Relaxed point defects in Li2BaSiTe4 (I-42m)

Each is one defect in a periodic cell, named by the atoms that it adds and removes. Nearby atoms may have rearranged, and its site needn't be the most stable one. Unless it was free, the lattice is the bulk crystal's, which may come from another functional.

One Te vacancy (Ba6Li12Si6Te23, charge +2), relaxed in r2SCAN:
47
Lattice="-7.5632 0 8.923 -7.5632 0 -8.923 -3.7816 -11.3448 -4.4615" pbc="T T T"
Te -12.746 -9.783 -7.463
Te -9.84 -5.191 -7.505
Li -15.19 -11.326 -6.694
Li -7.466 -11.242 -6.573
Li -7.517 -3.86 -6.605
Li -11.202 -7.426 -6.513
Te -8.978 -9.005 -5.901
Te -13.667 -6.196 -5.865
Te -9.019 -1.44 -5.935
Te -6.013 -6.133 -5.837
Ba -11.355 -3.803 -4.453
Ba -11.269 -11.299 -4.37
Si -15.161 -7.62 -4.416
Si -7.513 -7.576 -4.431
Si -7.937 -0.347 -4.069
Te -6.071 -9.091 -2.996
Te -16.645 -6.19 -2.964
Te -9.021 -6.123 -3.031
Te -6.032 -1.409 -3.033
Te -13.764 -9.091 -2.925
Li -4.058 -7.23 -2.692
Li -15.149 -3.796 -2.288
Li -7.634 -11.32 -2.188
Li -11.373 -7.576 -2.207
Li -7.639 -3.788 -2.128
Te -12.795 -5.216 -1.464
Te -2.365 -2.308 -1.506
Te -9.883 -9.849 -1.43
Te -5.306 -5.158 -1.423
Te -9.906 -2.227 -1.385
Ba -15.06 -7.482 0.039
Ba -7.589 -7.533 -0.005
Si -3.771 -3.757 -0.009
Si -11.372 -3.745 -0.001
Te -12.803 -9.886 1.376
Te -9.886 -5.198 1.41
Te -12.888 -2.306 1.439
Te -5.213 -2.324 1.456
Li -11.001 -0.308 1.779
Li -11.307 -7.571 2.153
Li -7.483 -3.853 2.185
Te -9.041 -9.04 3.023
Te -8.91 -1.559 3
Ba -11.293 -3.774 4.424
Si -7.543 -0.011 4.433
Te -6.086 -1.469 5.866
Ba -7.598 -0.041 8.753

One Li vacancy (Ba6Li11Si6Te24, charge -1), loosely relaxed in r2SCAN:
47
Lattice="-7.5632 0 8.923 -7.5632 0 -8.923 -3.7816 -11.3448 -4.4615" pbc="T T T"
Te -9.886 -9.9 -10.383
Ba -7.63 -7.566 -8.971
Te -12.795 -9.925 -7.486
Te -9.891 -5.196 -7.483
Li -11.338 -7.561 -6.772
Li -7.56 -3.778 -6.695
Te -9.052 -9.035 -5.932
Te -13.627 -6.096 -5.927
Te -6.133 -6.117 -5.921
Te -9.011 -1.471 -5.905
Si -7.573 -7.603 -4.469
Si -15.112 -7.526 -4.473
Ba -11.339 -3.778 -4.477
Si -7.523 -0.012 -4.48
Ba -3.784 -11.281 -4.439
Ba -3.794 -3.861 -4.438
Te -13.657 -9.005 -3.036
Te -6.107 -9.008 -3.028
Te -16.566 -6.109 -3.028
Te -9.036 -6.121 -3.04
Te -6.106 -1.49 -3.011
Li -7.538 -11.31 -2.251
Li -15.141 -11.331 -2.185
Li -11.345 -7.565 -2.211
Li -15.138 -3.796 -2.245
Li -7.537 -3.809 -2.188
Li -11.333 -0.005 -2.218
Li -3.792 -0.012 -2.232
Te -5.227 -5.243 -1.45
Te -9.883 -9.889 -1.43
Te -12.817 -5.246 -1.43
Te -9.875 -2.334 -1.427
Te -2.31 -2.299 -1.42
Ba -7.497 -7.564 -0.054
Si -11.351 -11.341 0.006
Si -11.342 -3.796 0.007
Si -3.812 -3.768 -0.02
Ba -7.578 -0.005 -0.018
Te -12.817 -9.872 1.432
Te -9.875 -5.251 1.442
Te -12.786 -2.332 1.455
Te -5.231 -2.296 1.46
Li -7.55 -3.783 2.239
Li -11.355 -7.571 2.285
Te -8.992 -9.022 3.007
Te -9.031 -1.466 3.033
Te -6.108 -1.446 5.917

One Ba vacancy (Ba5Li12Si6Te24, charge -2), relaxed in r2SCAN:
47
Lattice="-7.5632 0 8.923 -7.5632 0 -8.923 -3.7816 -11.3448 -4.4615" pbc="T T T"
Te -9.892 -9.848 -10.252
Te -9.877 -5.217 -7.532
Te -12.849 -9.917 -7.428
Li -7.575 -3.704 -6.761
Li -11.329 -7.573 -6.749
Li -7.459 -11.297 -6.627
Te -9.004 -8.991 -5.891
Te -13.644 -6.094 -5.949
Te -6.155 -6.082 -5.877
Te -9.006 -1.482 -5.809
Si -15.132 -7.57 -4.538
Ba -11.341 -3.747 -4.466
Si -7.556 -7.568 -4.392
Si -7.56 0.001 -4.407
Te -13.665 -8.997 -3.063
Te -6.057 -9.049 -3.055
Te -16.546 -6.075 -3.074
Te -9.059 -6.091 -2.995
Te -6.06 -1.429 -2.96
Li -15.217 -11.298 -2.272
Li -3.732 -7.638 -2.337
Li -11.358 -7.573 -2.171
Li -7.547 -3.773 -2.234
Li -15.1 -3.69 -2.158
Li -11.439 -0.044 -2.133
Te -9.857 -9.916 -1.525
Te -5.225 -5.306 -1.474
Te -2.291 -2.296 -1.461
Te -12.8 -5.214 -1.42
Te -9.893 -2.344 -1.4
Si -3.764 -3.775 -0.095
Ba -15.123 -7.562 -0.003
Ba -7.563 -7.619 0.004
Ba -7.569 0.001 0.002
Si -11.358 -3.772 0.079
Te -12.804 -9.85 1.308
Te -12.841 -2.29 1.431
Te -5.237 -2.344 1.376
Te -9.894 -5.295 1.46
Li -7.573 -3.778 2.235
Li -3.68 -0.036 2.158
Li -11.39 -7.642 2.356
Te -9.047 -1.437 2.945
Te -9.055 -9.051 3.033
Si -7.558 0 4.399
Ba -11.343 -3.746 4.453
Te -6.1 -1.473 5.793

One Si vacancy (Ba6Li12Si5Te24, charge -4), loosely relaxed in r2SCAN:
47
Lattice="-7.5632 0 8.923 -7.5632 0 -8.923 -3.7816 -11.3448 -4.4615" pbc="T T T"
Te -9.762 -9.839 -10.416
Ba -7.567 -0.002 -8.621
Te -12.931 -9.84 -7.459
Te -9.952 -5.397 -7.506
Li -15.109 -11.18 -6.678
Li -11.534 -7.662 -6.748
Li -7.733 -3.738 -6.707
Te -8.982 -9.023 -5.959
Te -9.126 -1.552 -5.988
Te -6.122 -6.066 -5.903
Te -13.721 -5.975 -5.881
Ba -11.274 -3.69 -4.614
Si -7.565 -7.562 -4.472
Si -15.129 -7.515 -4.465
Ba -3.865 -3.695 -4.351
Te -13.533 -8.939 -3.12
Te -6.156 -8.998 -2.967
Te -9.011 -6.078 -3.032
Te -16.524 -5.984 -3.027
Te -6.004 -1.534 -2.982
Li -11.285 -7.522 -2.269
Li -15.139 -11.186 -2.229
Li -15.035 -3.76 -2.238
Li -7.404 -3.719 -2.238
Li -3.819 -0.17 -2.225
Li -3.61 -7.661 -2.149
Te -9.884 -9.89 -1.471
Te -9.917 -2.329 -1.495
Te -5.198 -5.406 -1.427
Te -12.795 -5.26 -1.437
Te -2.198 -2.398 -1.347
Ba -7.561 -0.005 -0.341
Ba -15.188 -7.672 -0.138
Si -11.346 -11.327 -0.007
Si -3.788 -3.854 -0.012
Si -11.344 -3.77 -0.01
Ba -7.501 -7.664 0.108
Te -5.37 -2.407 1.341
Te -9.9 -5.239 1.438
Te -12.807 -9.913 1.48
Te -12.757 -2.347 1.501
Li -3.755 -0.159 2.247
Li -11.405 -7.518 2.273
Li -7.645 -3.768 2.259
Te -9.043 -1.422 3.005
Te -9.16 -8.95 3.114
Te -6.08 -1.408 5.909

One interstitial Li atom (Ba6Li13Si6Te24, charge +1), relaxed in r2SCAN:
49
Lattice="-7.5632 0 8.923 -7.5632 0 -8.923 -3.7816 -11.3448 -4.4615" pbc="T T T"
Te -9.951 -9.91 -10.344
Te -12.961 -9.984 -7.474
Te -9.865 -5.281 -7.523
Li -11.349 -7.628 -6.722
Li -7.609 -3.75 -6.71
Te -6.141 -6.092 -5.953
Te -9.005 -9.107 -5.911
Te -13.654 -6.152 -5.906
Te -9.193 -1.408 -5.914
Ba -3.794 -11.323 -4.474
Si -7.57 -7.567 -4.51
Ba -11.351 -3.922 -4.472
Si -7.641 -0.028 -4.466
Si -15.116 -7.581 -4.446
Li -11.344 -0.044 -4.393
Te -6.079 -8.98 -3.064
Te -6.152 -1.499 -3.076
Te -13.677 -9.116 -3.044
Te -16.553 -6.109 -3.004
Te -9.037 -6.148 -3.045
Te -13.501 -1.419 -3.011
Li -7.58 -11.329 -2.908
Li -3.772 -0.04 -2.358
Li -3.745 -7.561 -2.264
Li -7.548 -3.837 -2.253
Li -11.316 -7.646 -2.197
Li -15.07 -3.776 -2.207
Te -5.208 -5.262 -1.495
Te -2.318 -2.307 -1.454
Te -9.719 -9.99 -1.443
Te -12.795 -5.301 -1.423
Te -9.875 -2.403 -1.442
Li -11.325 -0.013 -1.374
Ba -15.127 -7.602 -0.018
Ba -7.552 -7.477 -0.014
Si -11.349 -3.827 0.013
Si -3.757 -3.822 -0.035
Ba -7.547 -0.084 -0.009
Te -12.749 -9.902 1.392
Te -5.24 -2.4 1.416
Te -12.788 -2.285 1.411
Te -9.889 -5.259 1.468
Li -7.557 -3.839 2.246
Li -11.375 -7.553 2.26
Li -11.34 -0.028 2.402
Te -9.033 -9.002 3.024
Te -8.953 -1.497 3.043
Ba -11.342 -3.805 4.445
Si -7.483 -0.035 4.464

One interstitial Ba atom (Ba7Li12Si6Te24, charge +2), relaxed in r2SCAN:
49
Lattice="-7.5632 0 8.923 -7.5632 0 -8.923 -3.7816 -11.3448 -4.4615" pbc="T T T"
Te -9.832 -9.913 -10.397
Te -12.566 -9.791 -7.459
Te -9.796 -5.237 -7.477
Li -7.388 -3.866 -6.752
Li -11.159 -7.557 -6.596
Te -13.653 -6.181 -5.934
Te -6.05 -6.206 -5.85
Te -8.781 -1.609 -5.901
Te -8.893 -9.207 -5.769
Si -15.163 -7.649 -4.563
Ba -3.811 -11.291 -4.459
Ba -11.347 -4.018 -4.482
Si -7.508 -7.628 -4.375
Ba -11.324 -0.02 -4.432
Si -7.427 -0.031 -4.447
Li -7.713 -11.207 -3.813
Te -13.759 -9.19 -3.152
Te -9.044 -6.179 -3.015
Te -6.013 -1.494 -2.987
Te -6.114 -9.079 -2.833
Li -3.723 -0.058 -2.511
Li -7.549 -3.795 -2.355
Li -11.495 -7.578 -2.307
Li -15.282 -3.891 -2.186
Li -3.772 -7.59 -2.09
Te -9.943 -2.293 -1.632
Te -10.085 -9.83 -1.505
Te -12.87 -5.253 -1.464
Te -5.21 -5.195 -1.401
Te -2.369 -2.266 -1.355
Li -11.375 -0.054 -0.57
Si -11.341 -3.769 -0.115
Ba -15.123 -7.603 -0.013
Ba -7.569 -7.345 -0.005
Ba -7.585 -0.136 -0.01
Si -3.768 -3.771 0.085
Te -12.729 -2.215 1.291
Te -12.843 -9.892 1.425
Te -9.893 -5.166 1.385
Te -5.165 -2.272 1.583
Li -11.312 -7.585 2.134
Li -7.535 -3.784 2.335
Li -11.347 -0.038 2.54
Te -8.978 -9.134 2.832
Te -9.076 -1.508 2.976
Si -7.668 -0.039 4.435
Ba -11.336 -3.829 4.46
Te -9.077 -6.221 5.81
Te -6.321 -1.608 5.902

One interstitial Si atom (Ba6Li12Si7Te24, charge +4), loosely relaxed in r2SCAN:
49
Lattice="-7.5632 0 8.923 -7.5632 0 -8.923 -3.7816 -11.3448 -4.4615" pbc="T T T"
Te -10.049 -9.895 -10.301
Ba -7.59 -7.663 -8.943
Te -13.329 -10.083 -7.561
Te -9.719 -5.159 -7.556
Li -7.274 -3.983 -6.994
Li -11.072 -7.389 -6.533
Te -9.01 -9.255 -5.861
Te -13.566 -6.231 -5.889
Te -6.082 -6.228 -5.884
Te -9.558 -1.299 -5.855
Si -7.62 -7.622 -4.485
Ba -11.345 -4.031 -4.482
Si -11.337 -0.015 -4.465
Si -7.756 -0.024 -4.48
Si -15.06 -7.642 -4.447
Te -6.279 -1.514 -3.126
Te -13.134 -1.273 -3.089
Te -13.673 -9.249 -3.043
Te -6.169 -8.999 -2.972
Te -16.598 -6.252 -3.037
Te -9.113 -6.218 -3.034
Li -3.77 -0.021 -2.595
Li -11.577 -7.416 -2.313
Li -7.604 -3.877 -2.323
Li -3.819 -7.547 -2.229
Li -15.407 -4.01 -1.94
Te -5.162 -5.177 -1.517
Te -9.958 -2.381 -1.504
Te -9.332 -10.077 -1.39
Te -12.977 -5.18 -1.367
Te -2.332 -2.138 -1.428
Li -11.364 -0.045 -0.632
Ba -7.548 -7.249 -0.01
Si -11.409 -3.765 0.002
Si -3.708 -3.767 -0.043
Ba -7.573 -0.26 -0.026
Li -3.82 -0.01 0.806
Te -12.61 -9.861 1.322
Te -12.766 -2.111 1.378
Te -9.937 -5.169 1.461
Te -5.182 -2.411 1.471
Li -11.266 -7.539 2.253
Li -7.504 -3.897 2.332
Li -11.322 -0.025 2.646
Te -8.925 -9.049 2.967
Te -8.839 -1.522 3.1
Ba -11.362 -11.145 4.431
Ba -11.342 -3.812 4.437
Si -7.359 -0.018 4.436

Te in place of one Si atom (Ba6Li12Si5Te25, charge +2), loosely relaxed in r2SCAN:
48
Lattice="-7.5632 0 8.923 -7.5632 0 -8.923 -3.7816 -11.3448 -4.4615" pbc="T T T"
Te -9.909 -9.716 -10.489
Ba -7.565 -7.513 -8.893
Te -9.784 -4.863 -7.438
Te -13.642 -9.981 -7.221
Li -7.021 -3.904 -7.17
Li -7.489 -11.1 -6.591
Li -11.686 -7.71 -6.534
Te -8.898 -2.161 -6.154
Te -9.183 -8.937 -6.032
Te -6.069 -6.164 -5.888
Te -13.685 -5.951 -5.887
Si -7.675 -7.57 -4.529
Te -7.714 -0.017 -4.455
Ba -11.381 -11.315 -4.441
Si -14.986 -7.504 -4.424
Ba -11.458 -3.749 -4.366
Te -6.222 -9.092 -3.11
Te -16.666 -6.245 -3.056
Te -9.053 -6.067 -3.09
Te -5.855 -1.41 -2.951
Te -13.571 -8.92 -2.928
Li -3.947 -7.6 -2.425
Li -7.384 -3.845 -2.441
Li -15.243 -3.805 -2.301
Li -15.026 -11.195 -2.074
Li -11.283 -7.511 -2.082
Te -2.452 -2.237 -1.583
Te -9.654 -2.476 -1.485
Li -11.566 -0.547 -1.502
Te -9.83 -9.889 -1.398
Te -5.143 -5.286 -1.443
Te -12.848 -5.195 -1.344
Ba -7.597 -7.409 -0.154
Si -3.828 -3.661 -0.053
Si -11.307 -11.309 0.038
Si -11.224 -3.784 -0.038
Ba -0.09 -0.052 -0.042
Te -12.556 -2.107 1.294
Te -5.327 -2.301 1.413
Te -12.705 -9.797 1.488
Te -9.862 -5.254 1.469
Li -11.326 -7.511 2.165
Li -7.627 -3.699 2.213
Li -3.801 -0.118 2.3
Te -8.651 -9.099 2.942
Te -9.02 -1.398 3.08
Ba -11.32 -3.792 4.366
Te -6.186 -1.495 5.98

Li in place of one Ba atom (Ba5Li13Si6Te24, charge -1), loosely relaxed in r2SCAN:
48
Lattice="-7.5632 0 8.923 -7.5632 0 -8.923 -3.7816 -11.3448 -4.4615" pbc="T T T"
Te -9.883 -9.866 -10.266
Ba -7.568 -7.567 -8.921
Te -9.868 -5.213 -7.497
Te -12.825 -9.907 -7.422
Li -7.555 -11.332 -6.668
Li -11.337 -7.563 -6.723
Li -7.566 -3.719 -6.708
Te -9.013 -9.005 -5.89
Te -13.653 -6.086 -5.914
Te -6.131 -6.093 -5.884
Te -9.019 -1.474 -5.829
Ba -11.348 -11.339 -4.492
Si -15.141 -7.574 -4.516
Ba -11.34 -3.769 -4.457
Si -7.544 -7.581 -4.414
Si -7.564 -0.001 -4.419
Te -6.036 -9.065 -3.074
Te -13.681 -9.002 -3.04
Te -16.577 -6.114 -3.049
Te -9.023 -6.111 -2.987
Te -6.094 -1.451 -2.964
Li -15.22 -11.312 -2.294
Li -3.747 -7.635 -2.28
Li -11.349 -7.567 -2.221
Li -15.127 -3.789 -2.193
Li -7.554 -3.778 -2.216
Li -11.375 -0.017 -2.155
Te -9.858 -9.897 -1.479
Te -5.215 -5.272 -1.455
Te -2.299 -2.305 -1.463
Te -12.803 -5.243 -1.43
Te -9.896 -2.338 -1.411
Ba -7.552 -7.592 -0.029
Si -11.376 -3.765 0.046
Si -3.763 -3.775 -0.035
Te -12.782 -9.9 1.417
Te -12.873 -2.273 1.39
Te -5.222 -2.33 1.423
Te -9.899 -5.248 1.453
Li -7.569 -3.781 2.224
Li -3.69 -0.013 2.185
Li -11.347 -7.581 2.341
Te -9.056 -9.066 3.029
Te -9.054 -1.449 2.968
Ba -11.369 -3.759 4.407
Si -7.567 -0.002 4.397
Te -6.137 -1.453 5.873
Li -7.758 -0.204 7.956

Li in place of one Si atom (Ba6Li13Si5Te24, charge -3), relaxed in r2SCAN:
48
Lattice="-7.5632 0 8.923 -7.5632 0 -8.923 -3.7816 -11.3448 -4.4615" pbc="T T T"
Te -9.755 -9.814 -10.478
Ba -7.566 0 -8.727
Te -9.939 -5.38 -7.5
Te -12.94 -9.818 -7.39
Li -15.125 -11.213 -6.657
Li -11.499 -7.634 -6.716
Li -7.699 -3.758 -6.722
Te -9.139 -1.564 -6.041
Te -8.991 -9.024 -5.943
Te -6.123 -6.072 -5.904
Te -13.716 -5.983 -5.887
Ba -11.348 -11.343 -4.687
Ba -11.286 -3.717 -4.578
Si -7.565 -7.562 -4.469
Si -15.128 -7.51 -4.468
Li -7.572 -0.019 -4.476
Ba -3.85 -3.721 -4.383
Te -13.548 -8.938 -3.113
Te -6.14 -9.005 -2.987
Te -9.013 -6.079 -3.03
Te -16.524 -5.986 -3.03
Te -5.994 -1.554 -2.913
Li -15.123 -11.21 -2.252
Li -11.291 -7.525 -2.259
Li -3.632 -7.631 -2.201
Li -15.044 -3.754 -2.23
Li -7.435 -3.748 -2.204
Li -3.801 -0.133 -2.203
Te -9.885 -9.887 -1.468
Te -9.909 -2.323 -1.477
Te -5.196 -5.393 -1.435
Te -12.791 -5.248 -1.44
Te -2.22 -2.398 -1.362
Ba -15.178 -7.638 -0.104
Si -11.348 -11.327 -0.008
Si -3.785 -3.858 -0.011
Si -11.344 -3.766 -0.004
Ba -7.525 -7.633 0.078
Te -9.899 -5.24 1.436
Te -5.349 -2.411 1.357
Te -12.807 -9.908 1.474
Te -12.775 -2.334 1.481
Li -3.777 -0.129 2.22
Li -11.399 -7.523 2.266
Li -7.639 -3.767 2.253
Te -9.042 -1.426 3.006
Te -9.14 -8.949 3.097
Te -6.086 -1.408 5.909

Ba in place of one Li atom (Ba7Li11Si6Te24, charge +1), loosely relaxed in r2SCAN:
48
Lattice="-7.5632 0 8.923 -7.5632 0 -8.923 -3.7816 -11.3448 -4.4615" pbc="T T T"
Te -9.866 -9.967 -10.352
Ba -7.591 -7.588 -8.951
Ba -7.606 -0.171 -8.904
Te -12.83 -9.89 -7.482
Te -9.848 -5.243 -7.476
Li -11.343 -7.564 -6.819
Li -15.125 -11.274 -6.552
Li -7.543 -3.841 -6.546
Te -9.107 -9.001 -5.994
Te -13.58 -6.129 -5.998
Te -9.061 -1.507 -5.878
Te -6.037 -6.237 -5.809
Ba -11.341 -11.328 -4.464
Si -7.651 -7.674 -4.451
Si -15.043 -7.456 -4.466
Si -7.615 -0.025 -4.455
Ba -11.352 -3.832 -4.448
Ba -3.782 -7.554 -3.379
Te -6.475 -9.401 -3.025
Te -13.691 -9.007 -3.031
Te -9.003 -6.119 -3.014
Te -16.198 -5.714 -3.039
Te -6.146 -1.434 -2.987
Li -11.34 -7.575 -2.328
Li -7.588 -3.736 -2.175
Li -3.836 -0.003 -2.073
Li -14.844 -3.597 -1.954
Te -12.716 -5.313 -1.351
Te -5.276 -5.17 -1.421
Te -9.888 -2.292 -1.394
Te -2.306 -2.346 -1.449
Te -9.969 -9.821 -1.344
Ba -7.555 -7.546 -0.019
Si -11.29 -3.796 0.044
Si -3.747 -3.78 0.024
Si -11.393 -11.325 0.058
Te -5.269 -2.37 1.446
Te -12.857 -9.93 1.544
Te -9.845 -5.205 1.529
Te -12.823 -2.38 1.454
Li -11.349 -7.565 1.701
Li -11.345 -0.031 2.201
Li -7.528 -3.802 2.35
Li -4.02 -0.196 2.594
Te -8.996 -1.434 3.011
Te -9.104 -8.901 3.114
Ba -11.329 -3.573 4.454
Te -6.02 -1.37 5.9

Si in place of one Te atom (Ba6Li12Si7Te23, charge -2), relaxed in r2SCAN:
48
Lattice="-7.5632 0 8.923 -7.5632 0 -8.923 -3.7816 -11.3448 -4.4615" pbc="T T T"
Ba -11.278 -11.263 -13.161
Si -9.861 -9.879 -10.426
Si -11.16 -11.166 -9.136
Ba -7.732 -7.738 -9.042
Te -12.828 -9.937 -7.518
Te -9.884 -5.251 -7.493
Li -11.375 -7.634 -6.822
Li -15.096 -11.341 -6.68
Li -7.576 -3.726 -6.686
Te -9.038 -9.047 -5.904
Te -13.661 -6.077 -5.938
Te -6.145 -6.101 -5.916
Te -9.033 -1.495 -5.846
Si -7.578 -7.582 -4.457
Si -15.122 -7.54 -4.496
Ba -11.352 -3.783 -4.48
Ba -3.826 -3.754 -4.453
Te -13.624 -8.995 -3.094
Te -16.565 -6.061 -3.057
Te -6.059 -8.962 -2.988
Te -9.032 -6.103 -3.014
Te -6.151 -1.465 -3.043
Li -3.832 -0.036 -2.337
Li -11.347 -7.556 -2.214
Li -15.125 -3.764 -2.184
Li -7.528 -3.782 -2.24
Li -15.245 -11.2 -2.124
Li -3.635 -7.706 -2.107
Te -9.873 -9.9 -1.452
Te -12.849 -5.269 -1.41
Te -5.198 -5.289 -1.446
Te -9.889 -2.375 -1.437
Te -2.301 -2.295 -1.395
Ba -7.597 -0.008 -0.1
Si -11.34 -11.34 0.011
Ba -7.542 -7.603 0.019
Si -11.375 -3.799 0.021
Si -3.781 -3.784 -0.003
Te -5.276 -2.329 1.419
Te -12.786 -9.89 1.474
Te -9.898 -5.255 1.455
Te -12.739 -2.265 1.495
Li -7.6 -3.768 2.25
Li -11.373 -7.547 2.281
Li -3.708 -0.027 2.25
Te -9.031 -9.005 3
Te -9.049 -1.422 3.023
Te -6.099 -1.446 5.924

Si in place of one Li atom (Ba6Li11Si7Te24, charge +3), loosely relaxed in r2SCAN:
48
Lattice="-7.5632 0 8.923 -7.5632 0 -8.923 -3.7816 -11.3448 -4.4615" pbc="T T T"
Te -10.06 -9.636 -10.27
Si -11.546 -11.243 -8.876
Te -12.868 -9.787 -7.365
Te -9.757 -5.262 -7.337
Li -7.497 -11.33 -6.651
Li -7.544 -3.685 -6.58
Li -11.311 -7.538 -6.549
Te -6.023 -5.978 -5.918
Te -9.107 -1.378 -5.923
Te -8.865 -9.005 -5.728
Te -13.8 -6.125 -5.727
Ba -11.319 -11.332 -4.48
Si -15.2 -7.779 -4.473
Si -7.485 -7.341 -4.453
Ba -11.379 -3.821 -4.454
Te -5.837 -8.815 -3.097
Te -6.089 -1.275 -3.135
Te -13.739 -9.067 -2.922
Te -8.909 -5.997 -2.911
Li -7.694 -3.526 -2.382
Li -11.322 -7.535 -2.286
Si -3.765 -7.593 -2.225
Li -14.977 -3.598 -2.171
Li -11.354 -0.005 -2.244
Te -9.861 -9.862 -1.542
Te -12.83 -5.257 -1.488
Te -2.313 -2.42 -1.509
Te -9.938 -2.25 -1.418
Te -5.023 -5.571 -1.299
Si -11.302 -11.334 -0.084
Si -11.395 -3.765 -0.038
Ba -7.711 -7.583 0.084
Ba -15.021 -7.54 0.094
Si -3.588 -3.901 0.053
Te -5.348 -2.597 1.26
Te -12.788 -9.939 1.391
Te -9.964 -5.219 1.426
Te -12.867 -2.286 1.391
Li -11.095 -0.205 1.916
Li -7.632 -3.913 2.225
Li -11.368 -7.582 2.273
Li -4.068 -0.356 2.385
Te -8.891 -1.527 2.938
Te -9.103 -9.154 2.986
Ba -11.362 -3.622 4.35
Te -9.31 -6.314 5.792
Te -6.031 -1.412 5.8
Ba -7.589 -0.097 8.8
